Relaxed crystal structures

LiGdMg2Mo6O16 (P3m1), relaxed in r2SCAN+U:
{"group": "P3m1", "cell": {"a": 5.771, "c": 10.468}, "sites": [["Mg", "1b", "1/3", "2/3", 0], ["Li", "1c", "2/3", "1/3", 0.5407], ["Gd", "1b", "1/3", "2/3", 0.4451], ["Mg", "1c", "2/3", "1/3", 0.9377], ["Mo", "3d", 0.1457, 0.8543, 0.7134], ["Mo", "3d", 0.8533, 0.1467, 0.1867], ["O", "1a", 0, 0, 0.0512], ["O", "1a", 0, 0, 0.5761], ["O", "1b", "1/3", "2/3", 0.8134], ["O", "1c", "2/3", "1/3", 0.2848], ["O", "3d", 0.1638, 0.8362, 0.2997], ["O", "3d", 0.8334, 0.1666, 0.8245], ["O", "3d", 0.4894, 0.5106, 0.6052], ["O", "3d", 0.5118, 0.4882, 0.0773]]}

LiGdMg2Mo6O16 (P3m1), relaxed in r2SCANh:
{"group": "P3m1", "cell": {"a": 5.74, "c": 10.471}, "sites": [["Mg", "1b", "1/3", "2/3", 0], ["Li", "1c", "2/3", "1/3", 0.5412], ["Gd", "1b", "1/3", "2/3", 0.4459], ["Mg", "1c", "2/3", "1/3", 0.9387], ["Mo", "3d", 0.1455, 0.8545, 0.714], ["Mo", "3d", 0.8536, 0.1464, 0.187], ["O", "1a", 0, 0, 0.0523], ["O", "1a", 0, 0, 0.5776], ["O", "1b", "1/3", "2/3", 0.8142], ["O", "1c", "2/3", "1/3", 0.2856], ["O", "3d", 0.1636, 0.8364, 0.2997], ["O", "3d", 0.8336, 0.1664, 0.8249], ["O", "3d", 0.4896, 0.5104, 0.6058], ["O", "3d", 0.5117, 0.4883, 0.0776]]}

GdMg3Mo6O15N (P3m1), relaxed in r2SCAN+U:
{"group": "P3m1", "cell": {"a": 5.815, "c": 10.302}, "sites": [["Mg", "1b", "1/3", "2/3", 0], ["Mg", "1c", "2/3", "1/3", 0.5004], ["Gd", "1b", "1/3", "2/3", 0.4311], ["Mg", "1c", "2/3", "1/3", 0.9381], ["Mo", "3d", 0.1447, 0.8553, 0.7081], ["Mo", "3d", 0.8503, 0.1497, 0.1876], ["O", "1a", 0, 0, 0.048], ["O", "1a", 0, 0, 0.5692], ["O", "1b", "1/3", "2/3", 0.8069], ["N", "1c", "2/3", "1/3", 0.2966], ["O", "3d", 0.1617, 0.8383, 0.3013], ["O", "3d", 0.8334, 0.1666, 0.819], ["O", "3d", 0.4919, 0.5081, 0.597], ["O", "3d", 0.5121, 0.4879, 0.074]]}

NaGdMg2Mo6O16 (P3m1), relaxed in r2SCAN+U:
{"group": "P3m1", "cell": {"a": 5.792, "c": 10.494}, "sites": [["Mg", "1b", "1/3", "2/3", 0], ["Na", "1c", "2/3", "1/3", 0.4935], ["Gd", "1b", "1/3", "2/3", 0.4484], ["Mg", "1c", "2/3", "1/3", 0.9356], ["Mo", "3d", 0.1459, 0.8541, 0.7145], ["Mo", "3d", 0.8537, 0.1463, 0.1853], ["O", "1a", 0, 0, 0.0506], ["O", "1a", 0, 0, 0.5769], ["O", "1b", "1/3", "2/3", 0.815], ["O", "1c", "2/3", "1/3", 0.2805], ["O", "3d", 0.1633, 0.8367, 0.2991], ["O", "3d", 0.8339, 0.1661, 0.8254], ["O", "3d", 0.4857, 0.5143, 0.6076], ["O", "3d", 0.5118, 0.4882, 0.0774]]}

EuMg3Mo6O16 (Pm), relaxed in r2SCAN+U:
{"group": "Pm", "cell": {"a": 10.171, "b": 5.815, "c": 10.33, "beta": 90.3}, "sites": [["Eu", "1a", 0, 0, 0], ["Eu", "1b", 0.4951, 0.5, 0.0061], ["Mg", "1a", 0.3273, 0, 0.5005], ["Mg", "1a", 0.3292, 0, 0.9283], ["Mg", "1a", 0.9945, 0, 0.437], ["Mg", "1b", 0.4978, 0.5, 0.4333], ["Mg", "1b", 0.8271, 0.5, 0.4991], ["Mg", "1b", 0.8273, 0.5, 0.9295], ["Mo", "1a", 0.5032, 0, 0.2503], ["Mo", "1a", 0.8064, 0, 0.7259], ["Mo", "1b", 0.0146, 0.5, 0.2541], ["Mo", "1b", 0.3073, 0.5, 0.726], ["Mo", "2c", 0.089, 0.283, 0.7258], ["Mo", "2c", 0.2323, 0.2833, 0.2552], ["Mo", "2c", 0.5892, 0.2177, 0.726], ["Mo", "2c", 0.7393, 0.219, 0.2476], ["O", "1a", 0.157, 0, 0.8333], ["O", "1a", 0.1709, 0, 0.3612], ["O", "1a", 0.3204, 0, 0.1342], ["O", "1a", 0.4959, 0, 0.6144], ["O", "1a", 0.6593, 0, 0.3821], ["O", "1a", 0.6632, 0, 0.864], ["O", "1a", 0.8302, 0, 0.1385], ["O", "1a", 0.9941, 0, 0.6278], ["O", "1b", 0.1595, 0.5, 0.3927], ["O", "1b", 0.1631, 0.5, 0.8644], ["O", "1b", 0.3163, 0.5, 0.1391], ["O", "1b", 0.4945, 0.5, 0.6266], ["O", "1b", 0.6546, 0.5, 0.8349], ["O", "1b", 0.6769, 0.5, 0.3587], ["O", "1b", 0.8339, 0.5, 0.133], ["O", "1b", 0.9957, 0.5, 0.6143], ["O", "2c", 0.08, 0.2612, 0.1408], ["O", "2c", 0.2434, 0.2507, 0.6153], ["O", "2c", 0.3963, 0.2388, 0.3644], ["O", "2c", 0.4157, 0.2598, 0.8346], ["O", "2c", 0.5903, 0.2429, 0.1338], ["O", "2c", 0.7435, 0.2491, 0.6147], ["O", "2c", 0.9075, 0.2702, 0.3629], ["O", "2c", 0.9155, 0.2408, 0.8344]]}

GdCuMg2Mo6O16 (P3m1), relaxed in r2SCAN+U:
{"group": "P3m1", "cell": {"a": 5.768, "c": 10.422}, "sites": [["Mg", "1b", "1/3", "2/3", 0], ["Cu", "1c", "2/3", "1/3", 0.4886], ["Gd", "1b", "1/3", "2/3", 0.4475], ["Mg", "1c", "2/3", "1/3", 0.936], ["Mo", "3d", 0.1456, 0.8544, 0.7127], ["Mo", "3d", 0.8538, 0.1462, 0.1877], ["O", "1a", 0, 0, 0.0514], ["O", "1a", 0, 0, 0.5749], ["O", "1b", "1/3", "2/3", 0.8132], ["O", "1c", "2/3", "1/3", 0.2932], ["O", "3d", 0.1636, 0.8364, 0.3002], ["O", "3d", 0.834, 0.166, 0.8253], ["O", "3d", 0.4919, 0.5081, 0.6044], ["O", "3d", 0.5121, 0.4879, 0.079]]}

LiGdMg2Mo6O16 (P3m1), relaxed in r2SCAN+U:
{"group": "P3m1", "cell": {"a": 6.177, "c": 9.864}, "sites": [["Li", "1a", 0, 0, 0], ["Gd", "1b", "1/3", "2/3", 0.1038], ["Mg", "1a", 0, 0, 0.6186], ["Mg", "1b", "1/3", "2/3", 0.5065], ["Mo", "3d", 0.502, 0.498, 0.8165], ["Mo", "3d", 0.8337, 0.1663, 0.342], ["O", "1a", 0, 0, 0.2223], ["O", "1b", "1/3", "2/3", 0.7021], ["O", "1c", "2/3", "1/3", 0.4474], ["O", "1c", "2/3", "1/3", 0.9249], ["O", "3d", 0.1478, 0.8522, 0.4622], ["O", "3d", 0.1862, 0.8138, 0.938], ["O", "3d", 0.5025, 0.4975, 0.2498], ["O", "3d", 0.834, 0.166, 0.7262]]}
